Relaxed surfaces of CsCuTiS2Se (Pnma)

Miller indices refer to the conventional cell with roughly a = 10.1 Å, b = 3.7 Å, c = 15.3 Å. A slab's termination, or an adsorbate's site, needn't be the most stable one. Unless it was free, the lattice is the bulk crystal's, which may come from another functional.

A (211) slab (16 Cs, 16 Cu, 32 S, 16 Se and 16 Ti atoms), relaxed in r2SCAN+rVV10 with the first 36 atoms held:
96
Lattice="12.4262 0 0 2.1534 15.6032 0 0 0 28.3547" pbc="T T F"
Cs 9.789 7.77 11.97
Cs 11.004 15.553 12.068
Ti 12.622 11.395 12.466
Ti 6.409 11.544 12.495
Cu 2.574 3.088 12.628
Cu 3.639 10.892 12.619
Cu 8.788 4.151 12.833
Cu 9.852 11.955 12.824
Ti 6.017 3.499 12.956
Ti 12.231 3.648 12.985
Cs 3.576 15.093 13.383
Cs 2.637 7.273 13.482
Se 4.249 1.694 13.601
S 5.256 9.657 13.58
S 7.738 2.52 14.043
S 8.748 10.331 13.996
Se 12.237 9.4 14.1
S 11.23 1.74 14.179
S 11.469 12.743 14.176
Se 10.462 5.083 14.255
S 2.535 11.963 14.311
S 1.525 4.152 14.358
S 5.016 4.826 14.774
Se 6.023 12.788 14.754
Cs 7.636 7.21 14.873
Cs 8.85 14.992 14.971
Ti 10.468 10.834 15.369
Ti 4.255 10.984 15.398
Cu 0.421 2.528 15.531
Cu 1.485 10.331 15.522
Cu 6.634 3.591 15.736
Cu 7.698 11.394 15.727
Ti 3.864 2.938 15.86
Ti 10.077 3.088 15.888
Cs 13.849 14.533 16.286
Cs 12.91 6.713 16.385
Cs 12.538 9.066 8.329
S 7.385 12.323 8.348
S 2.664 3.161 8.361
Se 4.121 10.302 8.4
S 13.726 12.338 8.356
Cs 11.368 0.189 8.833
S 8.828 5.687 8.858
Se 10.346 13.983 9.064
Cs 6.231 15.369 9.442
Cs 5.583 7.436 9.637
Cu 5.824 11.332 9.731
Cu 4.369 3.409 9.762
Ti 2.802 11.588 9.854
Ti 8.907 12.295 9.95
Cu 10.583 4.928 9.991
Cu 12.054 12.577 9.967
Ti 1.849 4.034 10.241
Ti 8.07 4.136 10.281
Se 6.349 2.389 10.391
Se 12.573 5.689 10.911
S 7.386 10.185 10.939
S 10.845 10.902 10.972
S 9.908 3.09 11.099
Se 1.91 9.802 11.313
S 4.611 12.551 11.275
S 0.915 2.216 11.354
S 3.656 4.736 11.427
S 13.553 13.275 11.56
S 7.144 5.426 11.989
Se 8.107 13.452 11.989
Se 2.166 1.031 16.365
S 3.129 9.057 16.365
S 9.146 1.208 16.795
S 6.616 9.746 16.928
Se 8.362 4.681 17.041
S 9.358 12.266 17.001
S 5.661 1.932 17.08
S 12.791 11.393 17.255
S 11.854 3.581 17.382
S 2.886 4.298 17.416
Se 10.126 8.794 17.443
Se 3.923 12.093 17.964
Ti 2.203 10.347 18.074
Ti 8.424 10.449 18.114
Cu 10.645 1.905 18.388
Ti 1.366 2.188 18.405
Cu 12.116 9.555 18.363
Ti 7.471 2.894 18.5
Cu 4.449 3.151 18.624
Cu 5.904 11.074 18.593
Cs 4.689 7.047 18.718
Cs 6.195 14.717 18.912
Se 12.353 0.5 19.291
S 1.445 8.796 19.496
Cs 11.331 14.294 19.521
S 8.973 2.145 19.998
S 2.888 2.16 20.007
Se 6.152 4.181 19.954
Cs 10.161 5.417 20.026
S 7.608 11.322 19.993

A (311) slab (20 Cs, 20 Cu, 40 S, 20 Se and 20 Ti atoms), relaxed in r2SCAN+rVV10 with the first 58 atoms held:
120
Lattice="14.8763 0 0 2.698 15.5183 0 0 0 30.7557" pbc="T T F"
Ti 14.572 12.55 12.643
S 7.07 14.037 12.813
Cs 9.058 0.697 12.862
Se 5.779 6.42 12.9
Cs 2.969 8.655 12.894
Cs 1.735 0.876 13.018
Cs 10.522 8.436 12.986
Se 7.711 10.67 12.979
S 6.42 3.054 13.066
Ti 13.795 4.541 13.236
S 13.159 10.738 13.532
Se 11.868 2.816 13.57
Cu 1.682 5.101 13.641
Cu 3.021 12.862 13.63
S 9.143 5.383 13.711
S 10.437 13.152 13.652
Ti 5.784 12.203 13.838
Ti 5.008 4.495 14.48
S 16.526 11.314 14.606
S 15.232 3.546 14.666
Cu 7.771 3.835 14.688
Cu 9.11 11.596 14.677
Se 13.8 13.881 14.748
S 12.509 5.96 14.786
Ti 11.873 12.157 15.081
Cs 6.36 0.303 15.3
Se 3.081 6.027 15.338
Cs 15.147 8.262 15.332
S 4.372 13.644 15.251
Cs 7.824 8.043 15.424
Se 5.013 10.277 15.417
Cs 13.913 0.483 15.456
S 3.722 2.661 15.505
Ti 11.097 4.148 15.674
Se 9.17 2.423 16.008
S 10.461 10.345 15.97
Cu 13.86 4.708 16.079
S 6.445 4.99 16.149
Cu 15.199 12.469 16.068
S 7.739 12.759 16.09
Ti 3.086 11.81 16.276
Ti 2.31 4.102 16.918
S 13.828 10.921 17.045
S 12.534 3.153 17.104
Cu 5.073 3.442 17.126
Cu 6.412 11.203 17.115
S 9.811 5.567 17.224
Se 11.102 13.488 17.186
Ti 9.175 11.764 17.52
S 16.55 13.251 17.689
Cs 6.36 15.429 17.738
Se 15.26 5.634 17.777
Cs 12.449 7.869 17.77
Cs 11.215 0.09 17.894
S 1.024 2.268 17.943
Cs 5.126 7.65 17.862
Se 2.315 9.884 17.856
Ti 8.399 3.755 18.113
S 11.342 4.233 8.15
S 16.437 13.323 8.662
Cs 12.27 0.88 9.536
S 7.426 12.576 9.716
Cu 12.77 4.473 9.826
Ti 10.177 5.095 9.833
S 2.748 6.589 9.87
Cs 6.068 9.323 9.937
Cu 14.886 12.688 10.041
Se 4.366 14.758 9.957
Cs 4.787 0.935 10.179
Se 8.249 6.575 10.202
Cs 13.506 8.96 10.183
Se 10.42 11.11 10.578
Ti 2.72 13.164 10.599
S 9.035 3.301 10.783
Se 14.586 3.415 10.807
Ti 1.529 5.088 11.002
S 13.2 13.589 11.133
Cu 5.753 13.241 11.156
S 11.777 5.81 11.319
S 15.913 11.155 11.305
Cu 4.096 5.743 11.431
Ti 8.63 12.39 11.552
Ti 7.708 4.896 12.08
S 4.326 11.717 12.076
S 3.052 3.915 12.211
Cu 11.856 12.036 12.2
Cu 10.451 4.183 12.327
Se 16.467 14.396 12.418
S 15.156 6.42 12.463
Se 6.504 1.909 18.338
S 7.814 9.884 18.293
Cu 12.519 12.122 18.428
S 5.043 12.39 18.545
Cu 11.115 4.268 18.555
S 3.768 4.587 18.68
Ti 15.263 11.408 18.675
Ti 14.34 3.915 19.204
Cu 3.998 10.561 19.324
S 11.194 10.494 19.436
S 7.058 5.15 19.45
S 9.77 2.716 19.623
Cu 2.342 3.063 19.6
Ti 6.565 11.216 19.754
Se 8.384 12.889 19.949
S 13.935 13.003 19.972
Ti 5.374 3.141 20.157
Se 12.551 5.194 20.178
Cs 9.464 7.344 20.573
Se 14.721 9.73 20.554
Cs 3.307 15.369 20.577
Cu 8.084 3.616 20.714
Se 3.728 1.546 20.799
Cs 2.026 6.981 20.819
S 5.346 9.716 20.885
Ti 12.794 11.209 20.922
Cu 10.2 11.831 20.93
S 0.668 3.728 21.04
Cs 10.701 15.425 21.22
S 6.533 2.981 22.094
S 11.628 12.071 22.606

A (212) slab (16 Cs, 16 Cu, 32 S, 16 Se and 16 Ti atoms), relaxed in r2SCAN+rVV10 with the first 46 atoms held:
96
Lattice="12.4262 0 0 4.3067 16.4221 0 0 0 29.3556" pbc="T T F"
Se 8.424 13.011 12.225
S 4.936 13.945 12.287
Cu 9.035 5.994 12.418
Cs 7.883 2.319 12.526
Cs 3.823 10.719 12.599
Ti 12.478 6.34 12.814
Cu 2.821 7.004 12.808
Ti 6.264 6.482 12.869
S 11.149 15.496 12.886
S 7.657 16.288 12.891
Se 10.709 4.45 13.13
Se 14.637 16.231 13.467
S 5.263 4.393 13.707
S 1.772 5.185 13.711
Ti 6.656 14.199 13.728
Cu 10.099 13.676 13.789
Ti 12.869 14.341 13.783
Cs 9.097 9.962 13.999
Cs 0.731 1.939 14.071
Cu 3.886 14.687 14.179
S 7.985 6.735 14.31
Se 4.496 7.67 14.373
S 11.716 12.291 14.517
S 11.477 7.325 14.838
Se 6.27 11.946 14.983
S 15.208 12.881 15.046
Cu 6.881 4.93 15.177
Cs 5.729 1.255 15.284
Cs 14.096 9.654 15.357
Ti 10.324 5.275 15.573
Ti 4.111 5.418 15.628
Cu 13.094 5.94 15.567
S 8.995 14.431 15.644
S 5.503 15.223 15.649
Se 8.556 3.386 15.888
Se 12.484 15.166 16.226
S 3.11 3.328 16.465
S 12.044 4.12 16.47
Cu 7.945 12.612 16.547
Ti 4.502 13.134 16.486
Ti 10.715 13.276 16.541
Cs 11.004 0.875 16.83
Cs 6.944 8.897 16.757
Cu 14.158 13.622 16.937
S 5.831 5.671 17.068
Se 2.343 6.605 17.131
S 9.18 6.956 8.258
Cs 10.245 3.363 9.285
S 2.953 9.306 9.253
Cs 6.224 12.127 9.434
Se 10.539 14.311 9.506
S 7.286 15.346 9.496
Cu 10.877 6.905 9.672
S 9.059 0.213 10.076
Se 12.836 5.742 10.085
Cu 4.666 8.275 10.214
Ti 8.345 7.381 10.265
Ti 2.135 7.503 10.303
Se 12.439 0.774 10.644
Cs 11.639 11.129 10.6
Cs 2.898 2.934 10.767
S 3.937 6.285 10.941
S 7.391 5.386 11.002
Cu 12.279 14.845 10.995
Ti 8.845 15.071 11.014
Ti 14.971 15.626 11.168
Se 6.638 8.86 11.285
Cu 6.045 15.732 11.385
S 10.146 7.835 11.582
S 13.908 13.45 11.739
S 13.591 8.425 12.213
S 9.602 11.191 17.143
S 9.284 6.166 17.617
S 13.047 11.781 17.774
Cu 4.721 3.884 17.97
Se 4.129 10.756 18.07
Ti 8.222 3.99 18.187
Ti 1.922 4.545 18.341
Cu 10.914 4.771 18.361
S 6.829 13.331 18.415
S 15.802 14.23 18.353
Cs 3.562 0.26 18.588
Se 6.448 2.42 18.711
Cs 11.554 8.487 18.756
Cu 6.101 11.341 19.142
Ti 8.632 12.113 19.053
Ti 14.848 12.235 19.091
S 9.828 2.981 19.279
Se 10.357 13.874 19.27
Cu 12.316 12.711 19.684
Se 12.654 5.305 19.85
S 3.481 4.271 19.86
Cs 4.542 7.489 19.921
S 7.814 10.31 20.102
Cs 12.948 16.253 20.07
S 14.013 12.66 21.098

A (113) slab (16 Cs, 16 Cu, 32 S, 16 Se and 16 Ti atoms), relaxed in r2SCAN+rVV10 with the first 33 atoms held:
96
Lattice="10.6899 0 0 3.7547 18.467 0 0 0 27.4677" pbc="T T F"
S 10.559 6.318 11.714
S 12.359 15.567 11.691
Se 7.13 5.186 11.794
Cu 5.183 6.565 11.867
S 8.926 14.565 11.856
Cu 7.046 15.801 11.862
S 4.207 18.131 12.184
Se 2.411 9.009 12.295
Ti 3.669 15.787 12.717
Ti 2.589 6.518 13.043
Se 3.847 13.296 13.464
S 2.051 4.174 13.575
Cu 9.902 6.504 13.897
S 8.022 7.74 13.904
Cu 11.765 15.74 13.893
S 6.389 15.987 14.045
Se 9.818 17.119 13.966
S 4.588 6.738 14.068
Cs 3.218 0.892 14.225
Ti 8.388 14.954 14.228
Cs 5.256 10.093 14.273
Cs 10.44 10.293 14.338
Cs 8.723 1.027 14.386
Ti 7.308 5.432 14.383
S 11.108 13.648 14.543
Se 5.878 3.267 14.645
S 9.307 4.399 14.566
Cu 3.931 4.646 14.718
S 7.675 12.646 14.707
Cu 5.794 13.882 14.714
S 13.645 16.212 15.036
Se 11.849 7.09 15.146
Ti 13.107 13.868 15.568
S 5.578 1.34 8.068
Se 8.727 2.484 8.079
S 7.462 10.65 8.219
S 10.661 11.56 8.156
Cs 6.086 4.989 8.342
Cs 8.155 14.009 8.295
Cs 13.096 14.138 8.315
Cs 11.458 4.853 8.389
Cu 10.449 1.099 8.632
Cu 12.266 10.193 8.651
Se 8.703 7.228 8.847
S 12.271 8.025 8.796
Ti 9.416 9.753 8.832
S 13.619 17.458 8.849
Ti 7.529 0.488 8.851
S 10.341 16.558 9.089
Cu 6.97 8.766 9.248
Cu 8.707 18.07 9.228
S 1.798 1.397 9.325
Se 3.665 10.963 9.377
Ti 3.408 8.685 10.147
Ti 4.94 17.792 10.053
Se 5.173 15.25 10.477
S 3.25 5.985 10.83
Cu 11.249 8.365 10.859
S 5.651 8.572 10.93
Cu 12.996 17.671 11.041
S 7.604 17.888 11.111
Cs 4.462 2.809 11.165
S 9.368 9.684 11.174
Se 7.343 0.657 11.28
Cs 6.492 11.94 11.268
Ti 9.654 16.776 11.402
Cs 10.057 3.036 11.505
Ti 8.56 7.319 11.508
Cs 11.75 12.267 11.469
Ti 1.354 4.683 15.825
S 0.882 2.249 16.208
Se 2.598 11.316 16.203
Cu 10.526 13.957 16.712
Cu 8.593 4.677 16.763
S 6.711 5.859 16.759
Se 8.548 15.248 16.804
S 3.404 4.909 16.932
Ti 7.258 12.867 16.938
Ti 5.808 3.6 16.978
S 5.303 14.119 16.985
Cu 4.656 12.024 17.093
Cu 2.795 2.796 17.184
S 7.912 2.563 17.485
S 6.445 10.788 17.494
S 9.661 11.932 17.539
Cs 5.638 17.461 17.781
Se 4.643 1.629 17.867
Cs 3.755 8.299 17.861
S 12.469 14.289 17.871
Ti 10.18 2.745 18.012
Se 10.614 5.145 18.031
Cs 11.113 17.559 17.974
Cs 9.163 8.539 18.112
Ti 11.859 12.017 18.097
S 10.654 1.396 19.595
Se 12.336 10.563 19.79
